Relaxed surfaces of CsTe8Sc24As20 (P3m1)

Miller indices refer to the conventional cell with roughly a = 7.8 Å, c = 25.5 Å. A slab's termination, or an adsorbate's site, needn't be the most stable one. Unless it was free, the lattice is the bulk crystal's, which may come from another functional.

A (0001) slab (40 As, 2 Cs, 48 Sc and 16 Te atoms), relaxed in r2SCAN with the first 88 atoms held:
106
Lattice="7.7894 0 0 0 13.4916 0 0 0 42.1417" pbc="T T F"
Sc 1.951 1.126 13.153
Sc 5.839 1.126 13.153
Sc 0 4.497 13.167
Sc 3.895 4.493 13.153
Sc 1.944 7.872 13.153
Sc 5.845 7.872 13.153
Sc 0 11.239 13.153
Sc 3.895 11.243 13.167
As 0 0 14.747
As 3.895 6.746 14.747
As 3.895 0.002 14.753
As 1.949 3.372 14.753
As 5.84 3.372 14.753
As 0 6.748 14.753
As 1.945 10.118 14.753
As 5.844 10.118 14.753
Sc 0 2.248 16.323
Sc 3.895 2.249 16.325
Sc 1.948 5.622 16.323
Sc 5.841 5.622 16.323
Sc 0 8.994 16.325
Sc 3.895 8.993 16.323
Sc 1.946 12.368 16.323
Sc 5.843 12.368 16.323
As 1.947 1.124 17.908
As 5.843 1.124 17.908
As 0 4.497 17.907
As 3.895 4.498 17.908
As 1.948 7.87 17.908
As 5.842 7.87 17.908
As 0 11.244 17.908
As 3.895 11.243 17.907
Sc 0 0 19.481
Sc 3.895 0 19.481
Sc 1.947 3.373 19.481
Sc 5.842 3.373 19.481
Sc 0 6.746 19.481
Sc 3.895 6.746 19.481
Sc 1.948 10.119 19.481
Sc 5.842 10.119 19.481
As 0 2.249 21.058
As 3.895 2.249 21.058
As 1.947 5.621 21.058
As 5.842 5.621 21.058
As 0 8.994 21.058
As 3.895 8.995 21.058
As 1.948 12.367 21.058
As 5.842 12.367 21.058
Sc 1.947 1.124 22.635
Sc 5.842 1.124 22.635
Sc 0 4.497 22.635
Sc 3.895 4.497 22.635
Sc 1.947 7.87 22.635
Sc 5.842 7.87 22.635
Sc 0 11.243 22.635
Sc 3.895 11.243 22.635
As 0 0 24.208
As 3.895 0 24.207
As 1.948 3.373 24.207
As 5.842 3.373 24.207
As 0 6.746 24.207
As 3.895 6.746 24.208
As 1.947 10.119 24.207
As 5.842 10.119 24.207
Sc 0 2.25 25.792
Sc 3.895 2.249 25.792
Sc 1.947 5.621 25.792
Sc 5.843 5.621 25.792
Sc 0 8.994 25.792
Sc 3.895 8.995 25.792
Sc 1.948 12.367 25.792
Sc 5.841 12.367 25.792
As 1.946 1.123 27.363
As 5.844 1.123 27.363
As 0 4.497 27.368
As 3.895 4.499 27.363
As 1.949 7.869 27.363
As 5.841 7.869 27.363
As 0 11.245 27.363
As 3.895 11.243 27.368
Sc 0 0 28.962
Sc 3.895 0.009 28.957
Sc 1.955 3.369 28.957
Sc 5.835 3.369 28.957
Sc 3.895 6.746 28.962
Sc 0 6.754 28.957
Sc 1.94 10.114 28.957
Sc 5.85 10.114 28.957
Cs 0 0.019 8.545
Te 3.895 2.257 11.343
Te 1.947 5.634 11.35
Te 5.842 5.634 11.35
Te 0 8.987 11.34
Te 0 2.297 11.373
Te 3.895 8.978 11.351
Te 1.976 12.342 11.372
Te 5.814 12.342 11.372
Te 1.926 5.605 30.746
Te 5.863 5.605 30.746
Te 3.895 9.034 30.747
Te 0 2.234 30.762
Te 3.895 2.234 30.773
Te 0 9.007 30.772
Te 1.946 12.372 30.766
Te 5.843 12.372 30.766
Cs 3.895 6.757 33.605

A (0001) slab (20 As, 1 Cs, 24 Sc and 8 Te atoms), relaxed in r2SCAN with the first 36 atoms held:
53
Lattice="7.7894 0 0 -3.8947 6.7458 0 0 0 38.989" pbc="T T F"
Sc 0 2.248 13.17
Sc 3.895 2.249 13.172
Sc -1.948 5.622 13.17
Sc 1.948 5.622 13.17
As 1.947 1.124 14.756
As 5.843 1.124 14.756
As 0 4.497 14.755
As 3.895 4.498 14.756
Sc 0 0 16.329
Sc 3.895 0 16.328
Sc -1.947 3.373 16.328
Sc 1.947 3.373 16.328
As 0 2.249 17.905
As 3.895 2.249 17.905
As -1.947 5.621 17.905
As 1.947 5.621 17.905
Sc 1.947 1.124 19.482
Sc 5.842 1.124 19.482
Sc 0 4.497 19.482
Sc 3.895 4.497 19.482
As 0 0 21.055
As 3.895 0 21.055
As -1.948 3.373 21.055
As 1.948 3.373 21.055
Sc 0 2.25 22.64
Sc 3.895 2.249 22.639
Sc -1.947 5.621 22.64
Sc 1.947 5.621 22.64
As 1.946 1.123 24.21
As 5.844 1.123 24.21
As 0 4.497 24.215
As 3.895 4.499 24.21
Sc 0 0 25.809
Sc 3.895 0.009 25.805
Sc 1.955 3.369 25.805
Sc 5.835 3.369 25.805
Te 0 2.25 8.183
Te 3.895 2.249 8.185
Te -1.946 5.621 8.183
Te 1.946 5.621 8.183
Sc 1.947 1.124 10.004
Sc 5.843 1.124 10.004
Sc 0 4.497 10.005
Sc 3.895 4.498 10.004
As 0 0 11.599
As 3.895 0 11.6
As -1.948 3.373 11.6
As 1.948 3.373 11.6
Te 3.895 2.249 27.626
Te 0 2.279 27.586
Te -1.921 5.606 27.586
Te 1.921 5.606 27.586
Cs 0 0 30.336

A (01-13) slab (40 As, 2 Cs, 48 Sc and 16 Te atoms), relaxed in r2SCAN with the first 53 atoms held:
106
Lattice="7.7894 0 0 -3.8947 32.76 0 0 0 25.7145" pbc="T T F"
Cs 3.895 24.436 10.631
Te 0 20.545 10.827
Te 3.895 20.525 10.827
Sc -1.94 18.427 11.067
Sc 1.94 18.427 11.067
As 0 16.475 11.163
As 3.895 16.48 11.162
As 0 12.606 11.345
As 3.895 12.606 11.345
Sc 1.948 14.547 11.251
Sc 5.841 14.547 11.251
Sc 1.947 10.675 11.433
Sc 5.842 10.675 11.433
As 0 8.74 11.523
As 3.895 8.74 11.523
Sc 1.947 6.805 11.613
Sc 5.842 6.805 11.613
As 0 4.873 11.701
As 3.895 4.874 11.7
Sc 1.948 2.932 11.795
Sc 5.841 2.932 11.795
As 0 1.003 11.879
As 3.895 0.999 11.885
Sc -1.951 31.81 11.984
Sc 1.951 31.81 11.984
Te 0 29.697 12.194
Te 3.895 29.693 12.22
Te -1.936 22.62 13.495
Te 1.936 22.62 13.495
Sc 0 20.503 13.709
Sc 3.895 20.512 13.713
As -1.949 18.56 13.818
As 1.949 18.56 13.818
Sc 0 16.63 13.903
Sc 3.895 16.63 13.902
As 1.947 14.689 13.998
As 5.842 14.689 13.998
Sc 0 12.758 14.085
Sc 3.895 12.758 14.085
As 1.948 10.824 14.175
As 5.842 10.824 14.175
Sc 0 8.889 14.265
Sc 3.895 8.889 14.266
Sc 0 5.017 14.449
Sc 3.895 5.018 14.447
As 1.947 6.958 14.353
As 5.843 6.958 14.353
As 1.949 3.088 14.534
As 5.84 3.088 14.534
Sc 0 1.146 14.629
Sc 3.895 1.137 14.641
Te -1.963 31.797 14.867
Te 1.963 31.797 14.867
Te -1.946 18.184 8.089
Te 1.946 18.184 8.089
As 1.948 14.255 8.456
As 5.842 14.255 8.456
Sc 0 16.154 8.516
Sc 3.895 16.156 8.516
As 1.947 10.478 8.627
As 5.842 10.478 8.627
Sc 0 12.385 8.715
Sc 3.895 12.385 8.715
Te -1.958 27.884 8.665
Te 1.958 27.884 8.665
As 1.947 6.672 8.804
As 5.842 6.672 8.804
Sc 0 8.579 8.89
Sc 3.895 8.579 8.89
As 1.947 2.858 8.981
As 5.842 2.858 8.981
Sc 0 4.755 9.067
Sc 3.895 4.755 9.066
Sc 0 0.932 9.244
Sc 3.895 0.931 9.248
As -1.945 31.814 9.178
As 1.945 31.814 9.178
Sc 0 29.864 9.338
Sc 3.895 29.874 9.366
Cs 0 28.192 15.701
Sc -1.95 22.44 16.357
Sc 1.95 22.44 16.357
Sc -1.947 18.623 16.453
Sc 1.947 18.623 16.453
As 0 20.5 16.517
As 3.895 20.495 16.519
Sc 1.947 14.805 16.632
Sc 5.842 14.805 16.632
As 0 16.7 16.719
As 3.895 16.699 16.718
Sc 1.947 10.983 16.808
Sc 5.842 10.983 16.808
As 0 12.889 16.895
As 3.895 12.889 16.896
Sc 1.947 7.178 16.983
Sc 5.842 7.178 16.983
As 0 9.085 17.072
As 3.895 9.085 17.072
Te 0 24.406 17.108
Te 3.895 24.381 17.126
Sc 1.947 3.41 17.182
Sc 5.842 3.41 17.182
As 0 5.309 17.243
As 3.895 5.309 17.243
Te 0 1.383 17.612
Te 3.895 1.38 17.616

A (01-13) slab (40 As, 2 Cs, 48 Sc and 16 Te atoms), relaxed in r2SCAN with the first 43 atoms held:
106
Lattice="7.7894 0 0 -3.8947 32.76 0 0 0 26.7931" pbc="T T F"
Sc 0 12.758 11.448
Sc 3.895 12.758 11.448
As 1.948 10.824 11.538
As 5.842 10.824 11.538
Sc 0 8.889 11.628
Sc 3.895 8.889 11.629
As 1.947 6.958 11.716
As 5.843 6.958 11.716
Sc 0 5.017 11.812
Sc 3.895 5.018 11.81
As 1.949 3.088 11.897
As 5.84 3.088 11.897
Sc 0 1.146 11.992
Sc 3.895 1.137 12.004
Te -1.963 31.797 12.23
Te 1.963 31.797 12.23
Cs 0 28.603 13.298
Te 0 24.692 13.495
Te 3.895 24.712 13.495
Sc -1.955 22.595 13.735
Sc 1.955 22.595 13.735
As 0 20.647 13.829
As 3.895 20.642 13.831
Sc -1.947 18.714 13.919
Sc 1.947 18.714 13.919
As 0 16.773 14.013
As 3.895 16.773 14.013
Sc 1.947 14.842 14.101
Sc 5.842 14.842 14.101
As 0 12.907 14.191
As 3.895 12.907 14.19
Sc 1.948 10.972 14.281
Sc 5.842 10.972 14.281
As 0 9.041 14.367
As 3.895 9.041 14.368
As 3.895 5.17 14.547
Sc 1.946 7.1 14.463
Sc 5.843 7.1 14.463
As 0 5.166 14.552
Sc 1.951 3.217 14.651
Sc 5.839 3.217 14.651
Te 0 1.105 14.861
Te 3.895 1.1 14.887
Te 0 20.212 8.056
Te 3.895 20.212 8.056
Te 0 30.22 8.391
As 0 16.302 8.482
As 3.895 16.302 8.481
Sc -1.947 18.196 8.537
Sc 1.947 18.196 8.537
As 0 12.552 8.645
As 3.895 12.552 8.647
As 0 8.759 8.82
As 3.895 8.76 8.819
Sc 1.947 14.45 8.755
Sc 5.842 14.45 8.755
Sc 1.947 10.663 8.908
Sc 5.842 10.663 8.908
As 0 4.968 9.002
As 3.895 4.959 8.995
As 0 1.161 9.129
Sc 1.95 6.857 9.082
Sc 5.839 6.857 9.082
As 3.895 1.222 9.238
Sc 1.932 3.06 9.259
Sc 5.857 3.06 9.259
Sc -1.885 32.05 9.341
Sc 1.885 32.05 9.341
Te 3.895 30.078 9.883
Te -1.948 22.555 10.829
Te 1.948 22.555 10.829
Sc 0 20.483 11.005
Sc 3.895 20.482 11.004
As -1.947 18.507 11.191
As 1.947 18.507 11.191
Sc 0 16.598 11.273
Sc 3.895 16.598 11.273
As 1.947 14.661 11.401
As 5.842 14.661 11.401
Sc 3.895 24.534 16.348
Sc 0 24.519 16.357
Sc 0 20.709 16.462
Sc 3.895 20.708 16.464
As -1.95 22.588 16.544
As 1.95 22.588 16.544
Sc 0 16.89 16.647
Sc 3.895 16.891 16.647
As -1.947 18.783 16.738
As 1.947 18.783 16.738
Sc 0 13.069 16.822
Sc 3.895 13.069 16.821
As 1.947 14.971 16.915
As 5.842 14.971 16.915
Sc 0 9.263 16.994
Sc 3.895 9.263 16.995
Te -1.932 26.529 17.013
Te 1.932 26.529 17.013
As 1.948 11.163 17.089
As 5.842 11.163 17.089
Sc 0 5.497 17.195
Sc 3.895 5.51 17.185
As 1.945 7.383 17.261
As 5.844 7.383 17.261
Te 1.966 3.472 17.662
Te 5.823 3.472 17.662
Cs 0 0.364 18.399

A (01-11) slab (40 As, 2 Cs, 48 Sc and 16 Te atoms), relaxed in r2SCAN with the first 69 atoms held:
106
Lattice="7.7894 0 0 -3.8947 26.6303 0 0 0 34.331" pbc="T T F"
As 1.949 8.925 12.787
As 5.84 8.925 12.787
Sc -1.947 17.119 12.965
Sc 1.947 17.119 12.965
Sc 0 10.728 13.477
Sc 3.895 10.73 13.476
As 0 18.925 13.654
As 3.895 18.925 13.654
As 1.947 12.547 14.162
As 5.843 12.547 14.162
Sc -1.948 20.743 14.341
Sc 1.948 20.743 14.341
Te 0 5.925 14.716
Te 3.895 5.91 14.738
Sc 0 14.353 14.851
Sc 3.895 14.352 14.852
As 0 22.546 15.028
As 3.895 22.552 15.029
Sc 1.951 7.946 15.365
Sc 5.839 7.946 15.365
As -1.948 16.163 15.54
As 1.948 16.163 15.54
Sc -1.94 24.376 15.718
Sc 1.94 24.376 15.718
As 3.895 9.779 16.047
As 0 9.773 16.051
Sc 0 17.973 16.228
Sc 3.895 17.974 16.228
Te 0 26.414 16.342
Te 3.895 26.395 16.334
Sc 1.946 11.582 16.739
Sc 5.843 11.582 16.739
As -1.947 19.779 16.917
As 1.947 19.779 16.917
As 0 13.401 17.425
As 3.895 13.4 17.425
Sc 0 21.597 17.603
Sc 3.895 21.597 17.602
Cs 0 3.43 17.712
Te 1.963 6.786 18.004
Te 5.827 6.786 18.004
Sc -1.948 15.207 18.114
Sc 1.948 15.207 18.114
As -1.949 23.402 18.294
As 1.949 23.402 18.294
Sc 0 8.802 18.633
Sc 3.895 8.815 18.626
As 0 17.017 18.803
As 3.895 17.017 18.802
Sc 0 25.227 18.968
Sc 3.895 25.233 18.976
As 1.945 10.634 19.313
As 5.844 10.634 19.313
Sc -1.947 18.828 19.491
Sc 1.947 18.828 19.491
Te 1.958 0.624 19.615
Te 5.831 0.624 19.615
Sc 0 12.439 20.001
Sc 3.895 12.437 20.003
As 0 20.634 20.18
As 3.895 20.634 20.18
As -1.948 14.255 20.688
As 1.948 14.255 20.688
Sc -1.947 22.452 20.867
Sc 1.947 22.452 20.867
Sc 0 16.061 21.378
Sc 3.895 16.062 21.377
As 0 24.26 21.555
As 3.895 24.255 21.554
Te 3.895 5.589 6.897
Te 0 5.29 7.124
Sc 1.933 6.727 8.642
Sc 5.856 6.727 8.642
Cs 3.895 2.657 9.111
As 0 8.434 9.478
As 3.895 8.426 9.503
Sc 1.948 10.032 10.374
Sc 5.841 10.032 10.374
As 0 11.863 10.893
As 3.895 11.863 10.894
Te 1.934 5.2 11.062
Te 5.856 5.2 11.062
Sc -1.947 13.541 11.716
Sc 1.947 13.541 11.716
Sc 0 7.11 12.015
Sc 3.895 7.095 12.024
As 0 15.4 12.195
As 3.895 15.4 12.194
As -1.947 17.785 22.145
As 1.947 17.785 22.145
Sc -1.948 26.084 22.331
Sc 1.948 26.084 22.331
Sc 0 19.638 22.627
Sc 3.895 19.638 22.627
Te 0 1.376 23.295
Te 3.895 1.373 23.296
As -1.947 21.319 23.448
As 1.947 21.319 23.448
Sc 0 23.147 23.969
Sc 3.895 23.146 23.969
As -1.948 24.746 24.847
As 1.948 24.746 24.847
Sc 0 26.46 25.684
Sc 3.895 26.461 25.683
Te 1.947 0.989 27.417
Te 5.842 0.989 27.417
